Relaxed surfaces of Ga2Mo3O12 (Ia-3d)

Miller indices refer to the conventional cell with roughly a = 12.5 Å. A slab's termination, or an adsorbate's site, needn't be the most stable one. Unless it was free, the lattice is the bulk crystal's, which may come from another functional.

A (100) slab (16 Ga, 24 Mo and 96 O atoms), relaxed in r2SCAN+U with the first 100 atoms held:
136
Lattice="12.606 0 0 0 12.606 0 0 0 29.83" pbc="T T F"
O 0.523 0.515 9.191
O 12.083 5.788 9.191
O 5.78 6.818 9.191
O 6.826 12.091 9.191
O 8.932 1.322 9.997
O 4.981 2.636 9.99
O 7.625 3.667 9.99
O 3.674 4.981 9.997
O 9.977 7.625 9.997
O 1.322 8.939 9.99
O 11.284 9.97 9.99
O 2.629 11.284 9.997
Mo 1.576 0 10.513
Mo 7.879 0 10.513
Ga 3.152 3.152 10.513
Ga 9.455 3.152 10.513
Mo 4.727 6.303 10.513
Mo 11.03 6.303 10.513
Ga 3.152 9.455 10.513
Ga 9.455 9.455 10.513
O 2.629 1.322 11.028
O 11.284 2.636 11.035
O 1.322 3.667 11.035
O 9.977 4.981 11.028
O 3.674 7.625 11.028
O 7.625 8.939 11.035
O 4.981 9.97 11.035
O 8.932 11.284 11.028
O 6.826 0.515 11.835
O 5.78 5.788 11.835
O 12.083 6.818 11.835
O 0.523 12.091 11.835
Mo 0 3.152 12.088
Mo 6.303 9.455 12.088
O 8.939 2.629 12.342
O 3.667 3.674 12.342
O 9.97 8.932 12.342
O 2.636 9.977 12.342
O 10.777 0.523 13.149
O 0.515 1.829 13.142
O 12.091 4.474 13.142
O 1.829 5.78 13.149
O 8.133 6.826 13.149
O 5.788 8.133 13.142
O 6.818 10.777 13.142
O 4.474 12.083 13.149
Ga 0 0 13.664
Ga 6.303 0 13.664
Mo 9.455 1.576 13.664
Mo 3.152 4.727 13.664
Ga 0 6.303 13.664
Ga 6.303 6.303 13.664
Mo 9.455 7.879 13.664
Mo 3.152 11.03 13.664
O 8.133 0.523 14.179
O 5.788 1.829 14.187
O 6.818 4.474 14.187
O 4.474 5.78 14.179
O 10.777 6.826 14.179
O 0.515 8.133 14.187
O 12.091 10.777 14.187
O 1.829 12.083 14.179
O 9.97 2.629 14.986
O 2.636 3.674 14.986
O 8.939 8.932 14.986
O 3.667 9.977 14.986
Mo 6.303 3.152 15.24
Mo 0 9.455 15.24
O 12.083 0.515 15.494
O 0.523 5.788 15.494
O 6.826 6.818 15.494
O 5.78 12.091 15.494
O 3.674 1.322 16.3
O 7.625 2.636 16.293
O 4.981 3.667 16.293
O 8.932 4.981 16.3
O 2.629 7.625 16.3
O 11.284 8.939 16.293
O 1.322 9.97 16.293
O 9.977 11.284 16.3
Mo 4.727 0 16.816
Mo 11.03 0 16.816
Ga 3.152 3.152 16.816
Ga 9.455 3.152 16.816
Mo 1.576 6.303 16.816
Mo 7.879 6.303 16.816
Ga 3.152 9.455 16.816
Ga 9.455 9.455 16.816
O 9.977 1.322 17.331
O 1.322 2.636 17.338
O 11.284 3.667 17.338
O 2.629 4.981 17.331
O 8.932 7.625 17.331
O 4.981 8.939 17.338
O 7.625 9.97 17.338
O 3.674 11.284 17.331
O 5.78 0.515 18.138
O 6.826 5.788 18.138
O 0.523 6.818 18.138
O 12.083 12.091 18.138
O 9.183 3.822 5.855
O 2.884 8.781 5.853
O 11.139 5.725 6.621
O 4.836 6.876 6.621
Mo 9.547 4.907 7.077
Mo 3.245 7.696 7.075
O 8.081 6.053 7.258
O 1.776 6.553 7.256
Ga 6.259 6.114 7.499
Ga 12.561 6.489 7.498
O 5.8 4.375 7.736
O 12.103 8.228 7.737
O 6.869 1.821 7.947
O 0.566 10.782 7.945
O 9.803 3.978 8.546
O 3.502 8.625 8.544
Mo 6.338 3.089 8.906
Mo 0.034 9.515 8.906
Mo 0.035 3.214 18.422
Mo 6.338 9.393 18.422
O 3.499 2.322 18.786
O 9.803 10.284 18.784
O 0.566 4.481 19.382
O 6.869 8.126 19.382
O 12.106 1.927 19.592
O 5.802 10.68 19.592
Ga 12.561 0.186 19.829
Ga 6.258 12.42 19.829
O 1.776 0.247 20.073
O 8.08 12.359 20.072
Mo 3.243 1.393 20.254
Mo 9.546 11.214 20.253
O 4.836 0.575 20.709
O 11.139 12.032 20.708
O 2.88 2.477 21.477
O 9.184 10.13 21.476

A (100) slab with H2O added as an adsorbate (16 Ga, 2 H, 24 Mo and 97 O atoms), relaxed in r2SCAN+U with the first 38 atoms held:
139
Lattice="12.606 0 0 0 12.606 0 0 0 29.83" pbc="T T F"
O 9.183 3.822 5.855
O 2.884 8.781 5.853
O 11.139 5.725 6.621
O 4.836 6.876 6.621
Mo 9.547 4.907 7.077
Mo 3.245 7.696 7.075
O 8.081 6.053 7.258
O 1.776 6.553 7.256
Ga 6.259 6.114 7.499
Ga 12.561 6.489 7.498
O 5.8 4.375 7.736
O 12.103 8.228 7.737
O 6.869 1.821 7.947
O 0.566 10.782 7.945
O 9.803 3.978 8.546
O 3.502 8.625 8.544
Mo 6.338 3.089 8.906
Mo 0.034 9.515 8.906
O 0.523 0.515 9.191
O 12.083 5.788 9.191
O 5.78 6.818 9.191
O 6.826 12.091 9.191
O 8.932 1.322 9.997
O 4.981 2.636 9.99
O 7.625 3.667 9.99
O 3.674 4.981 9.997
O 9.977 7.625 9.997
O 1.322 8.939 9.99
O 11.284 9.97 9.99
O 2.629 11.284 9.997
Mo 1.576 0 10.513
Mo 7.879 0 10.513
Ga 3.152 3.152 10.513
Ga 9.455 3.152 10.513
Mo 4.727 6.303 10.513
Mo 11.03 6.303 10.513
Ga 3.152 9.455 10.513
Ga 9.455 9.455 10.513
O 2.664 1.397 10.856
O 1.319 3.688 10.858
O 7.622 8.917 10.861
O 8.966 11.207 10.854
O 11.278 2.677 10.958
O 9.993 4.976 11.04
O 3.69 7.63 11.044
O 4.973 9.929 10.965
O 5.752 5.813 11.843
O 12.049 6.788 11.85
O 6.842 0.571 11.862
O 0.543 12.026 11.863
Mo 0.032 3.159 11.979
Mo 6.335 9.443 11.983
O 8.909 2.628 12.315
O 2.607 9.988 12.316
O 3.589 3.718 12.355
O 9.897 8.894 12.361
O 10.751 0.456 12.959
O 0.524 1.815 13.002
O 6.828 10.785 13.007
O 4.449 12.152 13.003
O 12.161 4.44 13.095
O 5.867 8.158 13.097
O 1.804 5.829 13.225
O 8.117 6.771 13.188
Ga 6.308 0.044 13.586
Mo 9.481 1.523 13.554
Mo 3.167 11.085 13.567
Ga 12.593 12.559 13.577
Mo 3.156 4.784 13.696
Mo 9.452 7.818 13.69
Ga 12.602 6.236 13.816
Ga 6.316 6.348 13.8
O 8.174 0.514 14.18
O 4.487 5.845 14.178
O 10.775 6.753 14.186
O 1.853 12.086 14.192
O 5.849 1.838 14.305
O 6.749 4.482 14.266
O 0.421 8.107 14.302
O 12.152 10.756 14.332
O 10.132 2.61 14.805
O 3.823 9.985 14.809
O 2.698 3.74 15.031
O 8.965 8.842 15.032
O 11.919 0.524 15.311
O 5.695 12.065 15.343
Mo 6.331 3.168 15.358
Mo 0.016 9.427 15.389
O 0.503 5.779 15.647
O 6.85 6.792 15.623
O 2.818 7.499 16.03
O 9.171 5.054 16.104
O 9.784 11.247 16.215
O 3.58 1.297 16.278
O 7.759 2.738 16.351
O 4.994 3.542 16.438
Ga 3.266 9.296 16.44
O 1.45 9.836 16.403
Ga 9.588 3.24 16.475
O 11.282 9.068 16.466
Mo 10.909 12.542 16.64
Mo 4.68 12.593 16.689
Mo 1.746 6.309 16.847
Mo 8.077 6.272 16.849
Ga 3.056 3.146 16.909
Ga 9.285 9.455 16.905
O 9.959 1.287 17.207
O 1.168 2.706 17.166
O 7.358 9.821 17.217
O 3.721 11.226 17.222
O 2.742 4.944 17.462
O 9.046 7.664 17.474
O 10.972 3.695 17.587
O 4.573 8.754 17.612
O 12.072 12.001 17.884
O 5.811 0.477 17.993
O 7.294 5.457 18.1
O 1.007 7.167 18.11
Mo 12.521 3.155 18.361
Mo 6.124 9.28 18.387
O 3.393 2.382 18.729
O 9.602 10.289 18.707
O 0.486 4.433 19.291
O 6.725 7.98 19.258
H 0.223 9.871 19.288
O 12.255 1.745 19.448
O 5.803 10.614 19.576
Ga 12.604 12.514 19.625
Ga 6.183 12.402 19.691
H 1.557 10.484 19.805
O 0.598 10.528 19.896
O 1.833 0.213 19.969
O 7.98 12.43 20.015
Mo 3.205 1.406 20.193
Mo 9.414 11.273 20.173
O 10.988 12.112 20.494
O 4.797 0.577 20.594
O 2.824 2.425 21.467
O 9.107 10.237 21.456

A (100) slab with H2O added as an adsorbate (16 Ga, 2 H, 24 Mo and 97 O atoms), relaxed in r2SCAN+U with the first 38 atoms held:
139
Lattice="12.606 0 0 0 12.606 0 0 0 29.83" pbc="T T F"
O 9.183 3.822 5.855
O 2.884 8.781 5.853
O 11.139 5.725 6.621
O 4.836 6.876 6.621
Mo 9.547 4.907 7.077
Mo 3.245 7.696 7.075
O 8.081 6.053 7.258
O 1.776 6.553 7.256
Ga 6.259 6.114 7.499
Ga 12.561 6.489 7.498
O 5.8 4.375 7.736
O 12.103 8.228 7.737
O 6.869 1.821 7.947
O 0.566 10.782 7.945
O 9.803 3.978 8.546
O 3.502 8.625 8.544
Mo 6.338 3.089 8.906
Mo 0.034 9.515 8.906
O 0.523 0.515 9.191
O 12.083 5.788 9.191
O 5.78 6.818 9.191
O 6.826 12.091 9.191
O 8.932 1.322 9.997
O 4.981 2.636 9.99
O 7.625 3.667 9.99
O 3.674 4.981 9.997
O 9.977 7.625 9.997
O 1.322 8.939 9.99
O 11.284 9.97 9.99
O 2.629 11.284 9.997
Mo 1.576 0 10.513
Mo 7.879 0 10.513
Ga 3.152 3.152 10.513
Ga 9.455 3.152 10.513
Mo 4.727 6.303 10.513
Mo 11.03 6.303 10.513
Ga 3.152 9.455 10.513
Ga 9.455 9.455 10.513
O 2.662 1.401 10.852
O 1.319 3.695 10.884
O 7.627 8.908 10.868
O 8.963 11.204 10.865
O 11.285 2.683 10.973
O 9.991 4.975 11.038
O 3.688 7.627 11.045
O 4.974 9.919 10.951
O 6.815 0.588 11.826
O 5.762 5.824 11.838
O 12.035 6.782 11.857
O 0.551 12.043 11.876
Mo 0.029 3.171 12.003
Mo 6.331 9.438 11.978
O 8.939 2.628 12.328
O 3.594 3.732 12.349
O 2.61 9.984 12.323
O 9.917 8.893 12.363
O 10.77 0.452 13.042
O 0.529 1.827 13.024
O 6.813 10.792 12.985
O 4.44 12.155 12.983
O 12.162 4.447 13.131
O 5.863 8.162 13.107
O 1.799 5.843 13.228
O 8.125 6.804 13.221
Ga 6.284 0.059 13.545
Mo 9.459 1.51 13.584
Mo 3.166 11.092 13.566
Ga -0.001 12.577 13.6
Mo 3.153 4.797 13.688
Mo 9.476 7.835 13.704
Ga 6.316 6.357 13.783
Ga 0.006 6.234 13.866
O 8.13 0.484 14.137
O 5.756 1.87 14.153
O 6.782 4.505 14.185
O 4.496 5.842 14.173
O 10.782 6.754 14.222
O 1.86 12.099 14.201
O 0.419 8.12 14.287
O 12.163 10.774 14.355
O 3.859 10.019 14.807
O 10.029 2.545 14.892
O 2.712 3.749 15.022
O 8.997 8.88 15.035
Mo 6.294 3.164 15.22
O 5.733 12.116 15.338
O 11.988 0.549 15.386
Mo 0.033 9.431 15.39
O 0.566 5.835 15.696
O 6.823 6.782 15.654
O 2.895 7.523 15.994
O 7.678 2.606 16.17
O 9.061 5.007 16.165
O 3.666 1.326 16.306
O 9.885 11.261 16.256
O 5.031 3.58 16.386
Ga 3.299 9.32 16.439
O 1.484 9.851 16.358
O 11.307 9.064 16.485
Ga 9.487 3.175 16.629
Mo 4.742 0.001 16.71
Mo 10.978 12.569 16.705
Ga 3.161 3.191 16.9
Mo 8.04 6.275 16.879
Mo 1.848 6.352 16.873
Ga 9.353 9.453 16.903
O 11.204 3.703 17.133
O 1.321 2.693 17.175
O 7.434 9.837 17.219
O 3.77 11.243 17.216
O 9.971 1.27 17.295
O 9.071 7.644 17.442
O 2.877 4.985 17.458
O 4.649 8.788 17.575
O 5.884 0.462 18.029
O 12.139 12.099 17.996
O 1.194 7.278 18.125
Mo 12.593 3.328 18.172
O 7.293 5.44 18.179
Mo 6.191 9.276 18.371
O 8.817 3.35 18.544
H 8.131 4.069 18.601
O 9.619 10.351 18.743
O 3.446 2.353 18.775
H 8.412 2.522 18.828
O 0.471 4.753 18.931
O 6.782 7.936 19.191
O 12.164 2.092 19.441
Ga 12.501 0.309 19.64
O 5.902 10.566 19.616
Ga 6.188 12.362 19.723
O 1.695 0.285 20.012
O 8 12.49 20.04
Mo 3.18 1.374 20.213
Mo 9.458 11.348 20.192
O 11.037 12.217 20.524
O 4.743 0.477 20.591
O 2.881 2.418 21.489
O 9.165 10.32 21.482

A (100) slab with NH3 added as an adsorbate (16 Ga, 3 H, 24 Mo, 1 N and 96 O atoms), relaxed in r2SCAN+U with the first 38 atoms held:
140
Lattice="12.606 0 0 0 12.606 0 0 0 29.83" pbc="T T F"
O 9.183 3.822 5.855
O 2.884 8.781 5.853
O 11.139 5.725 6.621
O 4.836 6.876 6.621
Mo 9.547 4.907 7.077
Mo 3.245 7.696 7.075
O 8.081 6.053 7.258
O 1.776 6.553 7.256
Ga 6.259 6.114 7.499
Ga 12.561 6.489 7.498
O 5.8 4.375 7.736
O 12.103 8.228 7.737
O 6.869 1.821 7.947
O 0.566 10.782 7.945
O 9.803 3.978 8.546
O 3.502 8.625 8.544
Mo 6.338 3.089 8.906
Mo 0.034 9.515 8.906
O 0.523 0.515 9.191
O 12.083 5.788 9.191
O 5.78 6.818 9.191
O 6.826 12.091 9.191
O 8.932 1.322 9.997
O 4.981 2.636 9.99
O 7.625 3.667 9.99
O 3.674 4.981 9.997
O 9.977 7.625 9.997
O 1.322 8.939 9.99
O 11.284 9.97 9.99
O 2.629 11.284 9.997
Mo 1.576 0 10.513
Mo 7.879 0 10.513
Ga 3.152 3.152 10.513
Ga 9.455 3.152 10.513
Mo 4.727 6.303 10.513
Mo 11.03 6.303 10.513
Ga 3.152 9.455 10.513
Ga 9.455 9.455 10.513
O 2.664 1.397 10.856
O 1.32 3.689 10.852
O 7.623 8.916 10.857
O 8.966 11.207 10.853
O 11.278 2.679 10.955
O 9.992 4.977 11.04
O 3.689 7.629 11.044
O 4.973 9.927 10.964
O 5.753 5.811 11.841
O 6.84 0.569 11.862
O 12.048 6.791 11.851
O 0.543 12.022 11.863
Mo 0.034 3.161 11.975
Mo 6.336 9.441 11.981
O 8.906 2.632 12.312
O 2.609 9.987 12.318
O 3.586 3.717 12.356
O 9.896 8.898 12.361
O 10.753 0.461 12.942
O 0.527 1.816 12.996
O 6.832 10.782 13.004
O 4.45 12.142 13.017
O 12.165 4.442 13.091
O 5.871 8.154 13.095
O 1.808 5.832 13.228
O 8.123 6.766 13.176
Mo 9.486 1.528 13.548
Ga 6.315 0.04 13.586
Mo 3.162 11.082 13.574
Ga 12.59 12.561 13.573
Mo 3.156 4.781 13.698
Mo 9.451 7.817 13.687
Ga 12.604 6.24 13.816
Ga 6.321 6.34 13.792
O 8.183 0.515 14.176
O 6.764 4.476 14.244
O 4.492 5.837 14.178
O 10.778 6.757 14.187
O 1.848 12.087 14.194
O 5.852 1.832 14.299
O 0.43 8.113 14.318
O 12.16 10.76 14.358
O 10.132 2.619 14.799
O 3.8 9.981 14.826
O 2.699 3.738 15.034
O 8.947 8.834 15.028
O 11.893 0.533 15.293
Mo 6.339 3.168 15.342
O 5.718 12.057 15.344
Mo 0.017 9.426 15.41
O 0.503 5.774 15.641
O 6.856 6.775 15.615
O 2.814 7.503 16.047
O 9.183 5.046 16.133
O 9.757 11.233 16.192
O 3.609 1.295 16.285
O 7.761 2.74 16.342
O 5.003 3.557 16.417
Ga 9.598 3.229 16.48
O 11.268 9.058 16.457
Ga 3.26 9.299 16.466
O 1.436 9.828 16.466
Mo 10.883 12.531 16.614
Mo 4.706 12.589 16.692
Mo 1.741 6.302 16.847
Ga 3.076 3.144 16.914
Mo 8.075 6.266 16.853
Ga 9.258 9.453 16.896
O 9.932 1.271 17.195
O 1.199 2.67 17.184
O 7.33 9.81 17.219
O 3.742 11.226 17.226
O 2.735 4.939 17.462
O 9.032 7.667 17.477
O 11.001 3.654 17.585
O 4.548 8.751 17.659
O 12.053 11.987 17.841
O 5.839 0.471 17.995
O 7.282 5.467 18.107
O 0.992 7.139 18.119
Mo 12.536 3.093 18.372
Mo 6.11 9.284 18.41
O 3.463 2.431 18.726
O 9.583 10.291 18.69
H 0.795 10.108 18.802
O 0.491 4.35 19.339
O 6.718 7.991 19.288
O 12.247 1.661 19.423
O 5.813 10.629 19.594
Ga 0.051 12.438 19.595
N 0.712 10.48 19.749
Ga 6.208 12.416 19.702
O 1.892 0.283 19.952
O 8.004 12.441 20.031
Mo 3.26 1.458 20.193
H 1.635 10.448 20.17
Mo 9.421 11.261 20.168
H 0.104 9.849 20.262
O 11.019 12.045 20.492
O 4.845 0.614 20.61
O 9.112 10.209 21.441
O 2.873 2.471 21.473

A (100) slab with NH3 added as an adsorbate (16 Ga, 3 H, 24 Mo, 1 N and 96 O atoms), relaxed in r2SCAN+U with the first 38 atoms held:
140
Lattice="12.606 0 0 0 12.606 0 0 0 29.83" pbc="T T F"
O 9.183 3.822 5.855
O 2.884 8.781 5.853
O 11.139 5.725 6.621
O 4.836 6.876 6.621
Mo 9.547 4.907 7.077
Mo 3.245 7.696 7.075
O 8.081 6.053 7.258
O 1.776 6.553 7.256
Ga 6.259 6.114 7.499
Ga 12.561 6.489 7.498
O 5.8 4.375 7.736
O 12.103 8.228 7.737
O 6.869 1.821 7.947
O 0.566 10.782 7.945
O 9.803 3.978 8.546
O 3.502 8.625 8.544
Mo 6.338 3.089 8.906
Mo 0.034 9.515 8.906
O 0.523 0.515 9.191
O 12.083 5.788 9.191
O 5.78 6.818 9.191
O 6.826 12.091 9.191
O 8.932 1.322 9.997
O 4.981 2.636 9.99
O 7.625 3.667 9.99
O 3.674 4.981 9.997
O 9.977 7.625 9.997
O 1.322 8.939 9.99
O 11.284 9.97 9.99
O 2.629 11.284 9.997
Mo 1.576 0 10.513
Mo 7.879 0 10.513
Ga 3.152 3.152 10.513
Ga 9.455 3.152 10.513
Mo 4.727 6.303 10.513
Mo 11.03 6.303 10.513
Ga 3.152 9.455 10.513
Ga 9.455 9.455 10.513
O 2.663 1.399 10.85
O 1.318 3.694 10.874
O 7.627 8.911 10.854
O 4.973 9.924 10.934
O 8.964 11.205 10.867
O 11.286 2.677 10.955
O 9.991 4.975 11.036
O 3.688 7.625 11.045
O 6.81 0.595 11.818
O 5.765 5.817 11.835
O 12.035 6.785 11.859
O 0.551 12.046 11.879
Mo 0.027 3.165 11.99
Mo 6.33 9.445 11.962
O 8.966 2.642 12.349
O 3.593 3.728 12.343
O 2.613 9.973 12.326
O 9.92 8.897 12.359
O 0.534 1.828 13.016
O 6.811 10.797 12.976
O 4.439 12.143 12.98
O 10.772 0.472 13.078
O 12.152 4.441 13.114
O 5.854 8.166 13.08
O 1.789 5.842 13.203
O 8.123 6.809 13.192
Ga 6.278 0.065 13.535
Mo 9.46 1.529 13.62
Mo 3.169 11.081 13.571
Ga 0.006 12.579 13.608
Mo 3.139 4.796 13.674
Mo 9.469 7.836 13.695
Ga 12.599 6.234 13.841
Ga 6.309 6.356 13.758
O 8.12 0.494 14.129
O 5.726 1.873 14.121
O 6.773 4.506 14.178
O 4.481 5.84 14.157
O 10.77 6.75 14.217
O 1.865 12.092 14.202
O 0.418 8.113 14.284
O 12.167 10.77 14.366
O 3.863 10.013 14.817
O 10.005 2.542 14.961
O 2.685 3.747 15.004
O 8.978 8.88 15.024
Mo 6.264 3.16 15.198
O 5.733 12.133 15.337
O 12.016 0.541 15.398
Mo 0.034 9.42 15.395
O 6.804 6.814 15.599
O 0.56 5.817 15.668
O 2.896 7.517 15.994
O 7.629 2.574 16.149
O 9.006 4.992 16.197
O 9.884 11.243 16.244
O 3.64 1.317 16.297
O 4.999 3.575 16.366
Ga 3.303 9.31 16.449
O 1.487 9.836 16.366
O 11.301 9.051 16.477
Mo 4.739 0.011 16.708
Ga 9.428 3.176 16.694
Mo 11.009 12.525 16.706
Mo 1.834 6.34 16.847
Ga 3.132 3.181 16.872
Mo 7.99 6.3 16.853
Ga 9.326 9.455 16.888
O 1.284 2.688 17.144
O 7.406 9.848 17.231
O 3.788 11.242 17.22
O 10.026 1.22 17.319
O 11.144 3.734 17.25
O 2.845 4.968 17.447
O 9.032 7.659 17.436
O 4.63 8.774 17.612
O 5.872 0.501 18.026
O 12.169 12.042 17.999
O 7.17 5.553 18.146
O 1.15 7.241 18.101
Mo 12.587 3.309 18.191
Mo 6.168 9.303 18.399
N 8.659 3.186 18.59
H 8.213 2.288 18.746
H 7.964 3.934 18.694
O 9.598 10.364 18.739
O 3.405 2.352 18.762
O 0.49 4.694 19.003
H 9.373 3.305 19.301
O 6.775 8.005 19.269
O 12.142 2.055 19.442
Ga 12.501 0.272 19.633
O 5.86 10.616 19.616
Ga 6.174 12.402 19.721
O 1.691 0.276 20.025
O 7.988 12.517 20.033
Mo 3.16 1.389 20.213
Mo 9.437 11.358 20.185
O 11.025 12.21 20.523
O 4.74 0.527 20.601
O 2.844 2.445 21.476
O 9.13 10.33 21.473

A (100) slab with NH3 added as an adsorbate (16 Ga, 3 H, 24 Mo, 1 N and 96 O atoms), relaxed in r2SCAN+U with the first 38 atoms held:
140
Lattice="12.606 0 0 0 12.606 0 0 0 29.83" pbc="T T F"
O 9.183 3.822 5.855
O 2.884 8.781 5.853
O 11.139 5.725 6.621
O 4.836 6.876 6.621
Mo 9.547 4.907 7.077
Mo 3.245 7.696 7.075
O 8.081 6.053 7.258
O 1.776 6.553 7.256
Ga 6.259 6.114 7.499
Ga 12.561 6.489 7.498
O 5.8 4.375 7.736
O 12.103 8.228 7.737
O 6.869 1.821 7.947
O 0.566 10.782 7.945
O 9.803 3.978 8.546
O 3.502 8.625 8.544
Mo 6.338 3.089 8.906
Mo 0.034 9.515 8.906
O 0.523 0.515 9.191
O 12.083 5.788 9.191
O 5.78 6.818 9.191
O 6.826 12.091 9.191
O 8.932 1.322 9.997
O 4.981 2.636 9.99
O 7.625 3.667 9.99
O 3.674 4.981 9.997
O 9.977 7.625 9.997
O 1.322 8.939 9.99
O 11.284 9.97 9.99
O 2.629 11.284 9.997
Mo 1.576 0 10.513
Mo 7.879 0 10.513
Ga 3.152 3.152 10.513
Ga 9.455 3.152 10.513
Mo 4.727 6.303 10.513
Mo 11.03 6.303 10.513
Ga 3.152 9.455 10.513
Ga 9.455 9.455 10.513
O 2.664 1.397 10.855
O 1.32 3.689 10.852
O 7.623 8.916 10.856
O 8.966 11.207 10.852
O 11.279 2.681 10.954
O 9.992 4.978 11.039
O 3.689 7.629 11.044
O 4.973 9.927 10.964
O 5.753 5.811 11.841
O 6.84 0.568 11.862
O 12.048 6.79 11.851
O 0.543 12.023 11.863
Mo 0.033 3.161 11.975
Mo 6.336 9.44 11.98
O 8.905 2.633 12.312
O 2.608 9.987 12.317
O 3.588 3.717 12.355
O 9.895 8.897 12.362
O 10.752 0.463 12.938
O 0.526 1.816 12.996
O 6.833 10.782 13.003
O 4.45 12.14 13.016
O 12.165 4.442 13.09
O 5.873 8.154 13.095
O 1.807 5.831 13.228
O 8.123 6.765 13.178
Mo 9.486 1.529 13.548
Ga 6.315 0.038 13.587
Mo 3.161 11.081 13.574
Ga 12.59 12.561 13.573
Mo 3.156 4.782 13.698
Mo 9.451 7.816 13.687
Ga 12.604 6.239 13.818
Ga 6.321 6.34 13.794
O 8.184 0.515 14.175
O 6.759 4.475 14.246
O 4.491 5.84 14.178
O 10.778 6.757 14.187
O 1.847 12.086 14.193
O 5.851 1.83 14.301
O 0.431 8.111 14.319
O 12.161 10.757 14.357
O 10.131 2.621 14.798
O 3.8 9.977 14.822
O 2.701 3.736 15.032
O 8.947 8.832 15.029
O 11.885 0.533 15.287
Mo 6.336 3.166 15.345
O 5.716 12.053 15.344
Mo 0.018 9.424 15.411
O 0.501 5.772 15.642
O 6.857 6.774 15.616
O 2.811 7.499 16.049
O 9.182 5.044 16.133
O 9.754 11.23 16.191
O 3.609 1.292 16.28
O 7.76 2.739 16.343
O 5.001 3.553 16.421
Ga 9.597 3.226 16.482
O 11.27 9.056 16.457
Ga 3.262 9.293 16.463
O 1.439 9.826 16.464
Mo 10.877 12.531 16.611
Mo 4.703 12.584 16.691
Ga 3.073 3.14 16.914
Mo 1.739 6.298 16.85
Mo 8.076 6.265 16.854
Ga 9.259 9.453 16.898
O 9.927 1.271 17.195
O 1.194 2.672 17.171
O 7.333 9.81 17.222
O 3.736 11.222 17.221
O 2.736 4.936 17.462
O 9.034 7.665 17.477
O 10.998 3.653 17.588
O 4.555 8.749 17.652
O 12.051 11.987 17.834
O 5.834 0.465 17.995
O 7.282 5.465 18.108
O 0.988 7.132 18.122
Mo 12.537 3.09 18.367
Mo 6.112 9.281 18.411
O 3.447 2.416 18.724
O 9.589 10.289 18.692
H 0.929 10.169 18.771
O 0.496 4.344 19.335
O 6.72 7.986 19.286
O 12.255 1.655 19.416
O 5.811 10.624 19.595
Ga 0.047 12.428 19.593
N 0.677 10.461 19.716
Ga 6.202 12.412 19.703
O 1.887 0.259 19.954
H 12.579 9.807 20.042
O 7.999 12.437 20.029
Mo 3.248 1.443 20.192
Mo 9.418 11.26 20.169
H 1.502 10.358 20.299
O 11.015 12.047 20.493
O 4.838 0.609 20.609
O 9.109 10.208 21.441
O 2.854 2.457 21.47

A (100) slab (16 Ga, 24 Mo and 96 O atoms), relaxed in r2SCAN+U with the first 38 atoms held:
136
Lattice="12.606 0 0 0 12.606 0 0 0 29.83" pbc="T T F"
O 9.183 3.822 5.855
O 2.884 8.781 5.853
O 11.139 5.725 6.621
O 4.836 6.876 6.621
Mo 9.547 4.907 7.077
Mo 3.245 7.696 7.075
O 8.081 6.053 7.258
O 1.776 6.553 7.256
Ga 6.259 6.114 7.499
Ga 12.561 6.489 7.498
O 5.8 4.375 7.736
O 12.103 8.228 7.737
O 6.869 1.821 7.947
O 0.566 10.782 7.945
O 9.803 3.978 8.546
O 3.502 8.625 8.544
Mo 6.338 3.089 8.906
Mo 0.034 9.515 8.906
O 0.523 0.515 9.191
O 12.083 5.788 9.191
O 5.78 6.818 9.191
O 6.826 12.091 9.191
O 8.932 1.322 9.997
O 4.981 2.636 9.99
O 7.625 3.667 9.99
O 3.674 4.981 9.997
O 9.977 7.625 9.997
O 1.322 8.939 9.99
O 11.284 9.97 9.99
O 2.629 11.284 9.997
Mo 1.576 0 10.513
Mo 7.879 0 10.513
Ga 3.152 3.152 10.513
Ga 9.455 3.152 10.513
Mo 4.727 6.303 10.513
Mo 11.03 6.303 10.513
Ga 3.152 9.455 10.513
Ga 9.455 9.455 10.513
O 2.663 1.398 10.855
O 1.318 3.688 10.868
O 7.622 8.918 10.867
O 8.966 11.208 10.855
O 11.277 2.675 10.963
O 9.992 4.975 11.041
O 3.689 7.631 11.041
O 4.974 9.931 10.963
O 5.748 5.821 11.847
O 12.051 6.785 11.847
O 6.846 0.575 11.863
O 0.544 12.031 11.864
Mo 0.029 3.16 11.987
Mo 6.332 9.446 11.986
O 8.915 2.613 12.316
O 2.613 9.993 12.316
O 3.596 3.711 12.356
O 9.899 8.896 12.356
O 10.758 0.439 12.99
O 0.519 1.816 13.011
O 6.822 10.79 13.01
O 4.454 12.166 12.992
O 12.156 4.44 13.102
O 5.853 8.165 13.102
O 1.804 5.814 13.215
O 8.107 6.792 13.214
Ga 6.303 0.053 13.585
Mo 9.482 1.511 13.56
Mo 3.178 11.095 13.561
Ga -0.001 12.553 13.585
Mo 3.153 4.774 13.696
Mo 9.456 7.832 13.695
Ga -0.001 6.235 13.822
Ga 6.303 6.37 13.82
O 8.169 0.511 14.188
O 4.477 5.842 14.182
O 10.779 6.763 14.182
O 1.865 12.094 14.189
O 5.849 1.855 14.297
O 6.734 4.505 14.279
O 0.429 8.1 14.283
O 12.153 10.75 14.298
O 10.151 2.602 14.798
O 3.846 10.003 14.799
O 2.691 3.73 15.033
O 8.992 8.875 15.032
O 11.983 0.508 15.348
O 5.684 12.096 15.348
Mo 6.325 3.178 15.359
Mo 0.022 9.428 15.362
O 0.521 5.781 15.647
O 6.826 6.822 15.645
O 9.147 5.092 16.01
O 2.843 7.51 16.007
O 3.559 1.317 16.293
O 7.766 2.746 16.337
O 1.463 9.858 16.339
O 9.857 11.288 16.292
Ga 9.574 3.293 16.427
Ga 3.271 9.308 16.427
O 4.994 3.529 16.452
O 11.295 9.079 16.454
Mo 4.671 0.01 16.699
Mo 10.97 12.595 16.699
Mo 1.782 6.316 16.834
Mo 8.085 6.288 16.834
Ga 3.035 3.144 16.915
Ga 9.335 9.46 16.915
O 10.018 1.36 17.211
O 1.116 2.764 17.201
O 7.415 9.84 17.202
O 3.719 11.245 17.211
O 10.932 3.824 17.541
O 2.778 4.943 17.459
O 9.08 7.662 17.459
O 4.625 8.778 17.544
O 5.811 0.475 18.009
O 12.109 12.128 18.008
O 7.357 5.419 18.083
O 1.056 7.186 18.084
Mo 12.473 3.334 18.343
Mo 6.167 9.269 18.344
O 3.301 2.304 18.752
O 9.602 10.303 18.75
O 0.451 4.669 19.174
O 6.753 7.935 19.175
O 12.151 2.033 19.567
O 5.847 10.57 19.568
Ga 12.463 0.239 19.695
Ga 6.16 12.364 19.697
O 1.661 0.196 20.046
O 7.963 12.407 20.051
Mo 3.116 1.326 20.21
Mo 9.419 11.278 20.211
O 4.703 0.47 20.561
O 11.007 12.133 20.562
O 2.813 2.368 21.486
O 9.118 10.233 21.485
